Relaxed structures: Fddd Ag2SO4(011) on R-3m SrCN2(01-12)

1 cell of Ag2SO4(011) on 2 of SrCN2(01-12), with [100] along [01-1-1]; the film is strained by −2.4% and −4.2% in the plane and +5.7% along its normal. The learned potential PET-MAD placed the film on the substrate, for up to three pairs of terminations. DFT then relaxed up to 6 Å on each side of the interface, with the rest of the substrate held and the rest of the film rigid, and the same atoms of each slab alone.

The interface (20 Ag, 12 C, 24 N, 40 O, 10 S and 12 Sr atoms), relaxed in r2SCAN+rVV10:
118
Lattice="0 5.533 0 -7.9044 0 0 0 0 51.2" pbc="T T F"
N -7.903 2.302 6.672
N -3.95 2.302 6.672
C -7.902 1.136 7.025
C -3.95 1.136 7.025
Sr -5.925 3.843 7.069
Sr -1.973 3.843 7.069
N -7.901 5.491 7.408
N -3.949 5.491 7.408
N -5.929 3.756 9.632
N -1.977 3.756 9.632
C -5.929 2.625 10.108
C -1.977 2.625 10.108
Sr -3.952 5.396 10.069
Sr 0.001 5.396 10.069
N -5.929 1.496 10.588
N -1.977 1.496 10.588
N -3.952 5.188 12.701
N 0 5.188 12.701
Sr -5.928 1.298 13.21
Sr -1.976 1.298 13.21
C -3.952 4.065 13.21
C 0 4.065 13.21
N -3.952 2.942 13.718
N 0 2.942 13.718
N -5.928 1.066 15.819
N -1.976 1.066 15.819
Sr -3.952 2.71 16.328
Sr 0 2.71 16.328
C -5.928 5.476 16.328
C -1.976 5.476 16.328
N -5.928 4.354 16.836
N -1.976 4.354 16.836
N -3.967 2.506 18.943
N -0.003 2.518 18.958
Sr -5.926 4.188 19.432
Sr -2 4.182 19.422
C -3.962 1.401 19.488
C -0.012 1.396 19.465
N -3.961 0.293 20.025
N -0.017 0.27 19.966
N -5.919 3.926 22.015
N -2.036 3.917 21.977
C -5.946 2.789 22.456
C -1.981 2.789 22.454
Sr -0.03 5.483 22.562
Sr -3.94 0.01 22.68
N -5.97 1.621 22.866
N -1.923 1.654 22.939
Ag -6.215 1.458 24.993
Ag -1.225 2.412 24.995
O -0.381 4.618 24.992
O -4.506 4.95 25.073
O -3.343 3.118 26.148
O -5.745 3.29 26.342
S -4.476 4.064 26.257
O -1.681 0.593 26.377
S -0.54 5.187 26.359
O -7.19 0.384 26.738
O -0.76 4.102 27.339
O -4.36 4.867 27.517
Ag -3.185 1.497 27.926
Ag -7.054 2.489 28.098
Ag -2.472 4.112 28.928
Ag -6.304 5.215 28.94
O -4.988 1.698 29.389
O -1.041 2.046 29.384
O -2.37 0.37 30.49
O -6.282 3.416 30.489
S -1.146 1.198 30.602
S -5.082 2.552 30.607
O -7.85 0.337 30.727
O -3.856 3.374 30.729
O -5.213 1.712 31.825
O -1.246 2.042 31.821
Ag -7.861 4.006 32.203
Ag -3.92 5.263 32.2
Ag -7.106 1.249 33.196
Ag -3.158 2.51 33.191
O -1.871 4.47 33.573
O -5.812 4.803 33.565
O -3.174 0.65 34.67
O -7.167 3.137 34.671
S -5.943 3.965 34.783
S -1.975 5.319 34.788
O -0.749 0.608 34.91
O -4.742 3.104 34.908
O -2.105 4.479 36.007
O -6.042 4.808 36.002
Ag -4.754 1.239 36.384
Ag -0.813 2.496 36.382
Ag -3.998 4.015 37.377
Ag -0.051 5.277 37.372
O -2.705 2.037 37.746
O -6.668 1.704 37.754
O -4.059 0.37 38.853
O -0.067 3.416 38.852
S -2.835 1.198 38.965
S -6.771 2.552 38.97
O -1.635 0.337 39.09
O -5.545 3.374 39.092
O -6.894 1.707 40.188
O -2.934 2.053 40.18
Ag -1.538 4.001 40.644
Ag -5.495 5.273 40.643
Ag -0.876 1.193 41.537
Ag -4.814 2.549 41.544
O -3.413 4.488 42.029
O -7.356 4.807 42.028
O -4.716 0.699 43.084
O -0.763 3.063 43.062
S -7.499 3.958 43.252
S -3.55 5.331 43.258
O -2.308 0.622 43.383
O -6.261 3.131 43.382
Ag -6.862 1.19 44.177
Ag -2.897 2.567 44.175
O -3.74 4.518 44.467
O -7.695 4.765 44.464

The strained slab of Fddd Ag2SO4(011) alone (20 Ag, 40 O and 10 S atoms), relaxed in r2SCAN+rVV10:
70
Lattice="0 5.533 0 -7.9044 0 0 0 0 33.6" pbc="T T F"
O -0.229 4.597 7.129
O -4.184 4.813 7.13
Ag -5.072 1.232 7.388
Ag -1.101 2.635 7.383
O -1.66 0.688 8.228
O -5.624 3.189 8.22
S -4.382 4.012 8.348
S -0.431 5.382 8.356
O -3.212 3.12 8.54
O -7.156 0.724 8.579
O -0.598 4.508 9.56
O -4.528 4.869 9.567
Ag -3.12 1.262 10.037
Ag -7.062 2.615 10.044
Ag -2.442 4.074 10.963
Ag -6.396 5.329 10.962
O -5.001 1.758 11.4
O -1.042 2.092 11.395
O -2.383 0.422 12.504
O -6.295 3.468 12.503
S -1.159 1.25 12.616
S -5.095 2.604 12.621
O -7.863 0.389 12.741
O -3.869 3.427 12.743
O -5.226 1.764 13.839
O -1.258 2.094 13.835
Ag -7.874 4.058 14.217
Ag -3.933 5.315 14.214
Ag -7.119 1.301 15.21
Ag -3.171 2.562 15.205
O -1.884 4.522 15.587
O -5.825 4.855 15.579
O -3.187 0.702 16.685
O -7.18 3.189 16.686
S -5.956 4.017 16.798
S -1.988 5.371 16.802
O -0.762 0.66 16.925
O -4.755 3.156 16.923
O -2.118 4.531 18.021
O -6.055 4.86 18.016
Ag -4.766 1.291 18.399
Ag -0.826 2.548 18.396
Ag -4.011 4.067 19.392
Ag -0.064 5.329 19.387
O -6.681 1.756 19.768
O -2.718 2.089 19.761
O -4.072 0.422 20.867
O -0.08 3.468 20.866
S -2.848 1.25 20.979
S -6.785 2.604 20.984
O -1.648 0.389 21.104
O -5.559 3.427 21.106
O -6.907 1.759 22.202
O -2.947 2.105 22.194
Ag -1.551 4.053 22.658
Ag -5.508 5.325 22.657
Ag -0.889 1.245 23.551
Ag -4.827 2.601 23.558
O -3.426 4.54 24.043
O -7.369 4.859 24.042
O -4.729 0.751 25.098
O -0.776 3.115 25.076
S -7.512 4.01 25.266
S -3.563 5.383 25.272
O -2.321 0.674 25.397
O -6.274 3.183 25.396
Ag -6.875 1.242 26.191
Ag -2.91 2.619 26.19
O -3.753 4.57 26.481
O -7.708 4.817 26.479
